Relaxed point defects in Ti3GeO8 (C222)

Each is one defect in a periodic cell, named by the atoms that it adds and removes. Nearby atoms may have rearranged, and its site needn't be the most stable one. Unless it was free, the lattice is the bulk crystal's, which may come from another functional.

Sc in place of one Ge atom (Ge5O48ScTi18, charge -1), loosely relaxed in r2SCAN:
72
Lattice="0 -9.5649 0 0 0 -10.5933 7.9446 -4.7824 -5.2967" pbc="T T T"
Ti 6.649 -11.988 -14.554
O 6.652 -9.973 -14.521
O 6.605 -4.414 -14.545
O 7.939 -7.663 -13.275
O 5.317 -6.686 -13.265
O 5.314 -12.445 -13.219
O 7.942 -11.469 -13.209
Ge 5.292 -4.784 -13.241
O 6.658 -9.16 -11.951
O 3.982 -4.39 -11.951
Ti 3.976 -11.955 -11.918
O 3.961 -9.945 -11.942
Ti 6.647 -7.146 -11.93
O 6.604 -5.153 -11.935
O 5.336 -7.545 -10.651
Ti 7.91 -14.3 -10.554
O 5.262 -11.499 -10.572
Ti 5.329 -9.517 -10.633
O 0.034 -7.638 -10.57
O 2.665 -6.74 -10.628
Ti 2.648 -4.784 -10.592
O 2.627 -2.831 -10.63
O 7.896 -12.328 -10.539
Ti 6.589 -11.928 -9.257
O 1.256 -10.069 -9.329
O 6.636 -9.938 -9.25
O 4.052 -9.064 -9.314
Ti 3.964 -7.158 -9.276
O 3.994 -5.125 -9.271
O 1.301 -4.443 -9.27
Ti 1.329 -2.41 -9.278
O 6.585 -4.378 -9.228
O 7.922 -7.664 -7.967
O 5.296 -6.687 -7.974
O 5.299 -12.446 -7.91
O 7.923 -11.471 -7.92
Sc 2.647 -9.567 -7.946
O 2.643 -7.434 -7.948
Ge 0.02 -4.784 -7.943
Ge 5.275 -4.785 -7.944
O 2.651 -2.134 -7.947
O 6.583 -5.192 -6.658
O 6.632 -9.2 -6.64
O 1.255 -9.064 -6.561
Ti 1.328 -7.159 -6.614
Ti 6.59 -7.207 -6.635
O 1.299 -5.126 -6.616
O 3.993 -4.444 -6.618
Ti 3.963 -2.41 -6.615
O 4.023 -10.069 -6.544
O 5.351 -11.589 -5.25
Ti 5.33 -9.618 -5.257
O 5.261 -7.638 -5.318
O 7.896 -6.808 -5.348
O 2.63 -6.741 -5.262
Ti 2.648 -4.785 -5.298
Ti 7.91 -4.834 -5.336
O 2.665 -2.83 -5.26
O 0.031 -1.934 -5.317
Ti 3.978 -7.179 -3.974
Ti 1.317 -2.389 -3.974
O 1.33 -9.945 -3.941
O 3.971 -9.187 -3.933
O 3.981 -5.178 -3.938
O 1.315 -4.389 -3.936
Ge 2.647 -9.565 -2.647
O 2.647 -7.662 -2.647
Ge 0.003 -4.785 -2.648
O 2.647 -1.904 -2.647
O 1.328 -9.188 -1.355
O 1.31 -5.178 -1.355
Ti 1.317 -7.179 -1.325

Sc in place of one Ge atom (Ge5O48ScTi18, charge +1), loosely relaxed in r2SCAN:
72
Lattice="0 -9.5649 0 0 0 -10.5933 7.9446 -4.7824 -5.2967" pbc="T T T"
Ti 6.605 -11.95 -14.621
O 6.642 -9.916 -14.589
O 6.544 -4.36 -14.622
O 5.302 -12.415 -13.276
O 7.913 -11.462 -13.276
O 5.345 -6.646 -13.251
Ge 5.355 -4.756 -13.229
O 6.664 -9.152 -11.996
Ti 6.692 -7.129 -11.951
O 6.795 -5.135 -12.029
Ti 4 -11.969 -11.918
O 3.937 -9.955 -11.857
O 4.057 -4.397 -11.923
Ti 5.376 -9.523 -10.661
O 5.352 -7.531 -10.682
O 2.672 -6.734 -10.657
O 2.623 -2.836 -10.656
O 5.346 -11.521 -10.635
Ti 2.646 -4.783 -10.623
Ti 6.639 -11.967 -9.325
O 6.702 -9.992 -9.328
Ti 3.999 -7.134 -9.336
O 3.991 -5.128 -9.283
O 1.313 -4.443 -9.277
O 6.605 -4.435 -9.29
Ti 1.295 -2.431 -9.334
O 1.105 -10.082 -9.248
O 4.201 -9.049 -9.238
Sc 2.649 -9.565 -8.146
O 2.556 -7.47 -8.051
O 5.333 -12.457 -7.974
O 7.943 -11.499 -7.981
O 7.898 -7.704 -7.953
O 5.255 -6.675 -7.971
Ge 0.028 -4.791 -7.966
Ge 5.272 -4.779 -7.968
O 0.042 -2.895 -7.972
O 2.739 -2.096 -8.045
Ge 7.887 -9.594 -7.933
O 6.445 -9.217 -6.734
Ti 6.547 -7.224 -6.656
Ti 1.417 -7.05 -6.656
O 6.577 -5.2 -6.701
Ti 3.88 -2.523 -6.657
O 1.316 -5.159 -6.626
O 3.979 -4.412 -6.632
O 3.326 -9.859 -6.196
O 1.96 -9.251 -6.197
O 5.223 -11.428 -5.399
O 0.068 -7.705 -5.402
O 7.885 -6.821 -5.38
Ti 7.864 -4.83 -5.367
O 7.891 -12.396 -5.344
O 5.233 -7.602 -5.297
O 2.673 -6.716 -5.267
O 2.626 -2.852 -5.266
O 0.063 -1.968 -5.297
Ti 5.281 -9.539 -5.165
Ti 2.649 -4.784 -5.184
Ti 0.017 -0.031 -5.167
Ti 3.972 -7.154 -3.909
O 3.983 -5.152 -3.902
O 1.317 -4.415 -3.899
Ti 1.326 -2.414 -3.91
O 1.283 -9.981 -3.797
O 4.022 -9.153 -3.79
Ge 2.649 -9.566 -2.571
O 2.611 -7.655 -2.644
O 2.686 -1.913 -2.641
O 1.356 -9.177 -1.269
Ti 1.296 -7.165 -1.326
O 1.239 -5.171 -1.328

Sc in place of one Ge atom (Ge5O48ScTi18, charge +3), loosely relaxed in r2SCAN:
72
Lattice="0 -9.5649 0 0 0 -10.5933 7.9446 -4.7824 -5.2967" pbc="T T T"
Ti 6.623 -11.957 -14.59
O 6.55 -4.351 -14.622
O 6.62 -9.854 -14.504
O 5.304 -12.422 -13.287
O 7.916 -11.427 -13.284
O 5.353 -6.652 -13.266
Ge 5.358 -4.758 -13.213
O 4.053 -9.938 -12.094
O 6.71 -9.132 -11.958
Ti 6.691 -7.128 -11.956
O 6.795 -5.125 -12.042
Ti 4 -11.968 -11.933
O 4.053 -4.387 -11.926
Ti 5.357 -9.515 -10.685
O 5.354 -7.525 -10.674
O 2.673 -6.738 -10.665
O 5.302 -11.488 -10.631
Ti 2.652 -4.777 -10.623
O 2.673 -2.81 -10.6
Ti 7.887 -4.805 -10.467
Ti 6.622 -11.949 -9.341
O 6.667 -9.992 -9.309
O 4.102 -9.082 -9.302
Ti 3.994 -7.151 -9.349
O 3.971 -5.156 -9.271
O 1.31 -4.408 -9.287
O 6.538 -4.441 -9.324
Ti 1.336 -2.396 -9.309
O 1.157 -10.04 -9.208
Sc 2.637 -9.528 -8.092
O 5.364 -12.485 -7.957
Ge 7.938 -9.629 -7.976
O 7.905 -7.729 -7.958
O 2.568 -7.479 -7.987
O 5.274 -6.709 -7.971
Ge 5.283 -4.82 -7.99
O 0.071 -2.86 -7.967
Ge 0.064 -4.744 -7.945
O 2.784 -1.985 -7.878
O 6.523 -9.248 -6.75
Ti 6.608 -7.175 -6.678
O 6.628 -5.206 -6.719
Ti 1.38 -7.018 -6.646
O 1.339 -5.13 -6.635
O 4.016 -4.485 -6.623
Ti 3.98 -2.63 -6.642
O 1.839 -9.188 -6.1
O 3.06 -9.818 -5.66
O 7.896 -12.369 -5.352
O 5.232 -11.39 -5.407
O 0.002 -7.675 -5.415
O 7.929 -6.799 -5.361
Ti 5.527 -9.531 -5.252
O 5.282 -7.628 -5.271
O 2.649 -6.711 -5.264
Ti 7.88 -4.822 -5.329
O 0.078 -1.961 -5.326
Ti 2.629 -4.77 -5.201
O 2.688 -2.872 -5.233
O 3.621 -9.319 -4.383
Ti 3.98 -7.071 -3.959
O 3.986 -5.161 -3.904
O 1.303 -4.429 -3.937
Ti 1.304 -2.426 -3.945
O 1.167 -10.011 -3.742
O 2.748 -7.779 -2.684
O 0.055 -6.746 -2.729
O 2.623 -1.948 -2.617
Ge 2.539 -9.64 -2.544
O 1.275 -5.187 -1.355
Ti 1.319 -7.182 -1.334
O 1.389 -9.168 -1.209

Sc in place of one Ge atom (Ge5O48ScTi18, charge +2, atomic moments summing to 0.9 μB), loosely relaxed in r2SCAN:
72
Lattice="0 -9.5649 0 0 0 -10.5933 7.9446 -4.7824 -5.2967" pbc="T T T"
Ti 6.614 -11.964 -14.613
O 6.696 -9.884 -14.577
O 6.559 -4.357 -14.617
O 5.302 -12.417 -13.288
O 7.912 -11.444 -13.284
O 5.354 -6.658 -13.274
Ge 5.348 -4.761 -13.234
O 6.678 -9.142 -12.002
Ti 6.692 -7.125 -11.963
O 6.77 -5.131 -12.027
Ti 4.002 -11.962 -11.928
O 3.978 -9.945 -11.927
O 4.044 -4.394 -11.938
Ti 5.377 -9.517 -10.675
O 5.356 -7.523 -10.693
O 5.332 -11.508 -10.629
O 2.664 -6.736 -10.644
Ti 2.653 -4.781 -10.629
O 2.658 -2.821 -10.626
Ti 7.884 -4.824 -10.448
Ti 6.632 -11.952 -9.322
O 1.16 -10.054 -9.251
O 6.697 -9.987 -9.325
O 4.182 -9.05 -9.261
Ti 4.011 -7.126 -9.348
O 3.997 -5.136 -9.284
O 1.343 -4.415 -9.26
O 6.571 -4.437 -9.275
Ti 1.319 -2.407 -9.332
Sc 2.669 -9.531 -8.163
O 7.916 -7.711 -7.951
O 2.587 -7.471 -7.998
O 5.284 -6.69 -7.986
Ge 0.062 -4.757 -7.954
Ge 5.278 -4.804 -7.968
O 0.074 -2.867 -7.964
O 2.782 -2.022 -7.959
O 5.353 -12.475 -7.949
Ge 7.903 -9.605 -7.937
O 6.463 -9.227 -6.745
Ti 6.574 -7.212 -6.667
Ti 1.377 -7.018 -6.664
O 6.596 -5.208 -6.695
O 1.317 -5.144 -6.616
O 3.988 -4.472 -6.629
Ti 3.933 -2.614 -6.646
O 1.742 -9.267 -6.24
O 2.966 -9.846 -6.012
O 7.887 -12.396 -5.352
O 5.191 -11.386 -5.4
O 0.031 -7.696 -5.4
O 7.911 -6.821 -5.368
Ti 7.89 -4.829 -5.37
O 5.251 -7.601 -5.316
O 2.638 -6.753 -5.259
O 2.654 -2.888 -5.251
O 0.061 -1.97 -5.3
Ti 5.418 -9.522 -5.155
Ti 2.637 -4.805 -5.157
O 3.967 -9.192 -3.922
Ti 3.978 -7.159 -3.935
O 3.993 -5.169 -3.913
O 1.316 -4.432 -3.895
Ti 1.327 -2.414 -3.922
O 1.27 -9.98 -3.818
O 0.017 -6.724 -2.695
Ge 2.646 -9.578 -2.601
O 2.659 -7.675 -2.637
O 2.665 -1.918 -2.636
O 1.369 -9.181 -1.279
Ti 1.31 -7.174 -1.334
O 1.244 -5.175 -1.319
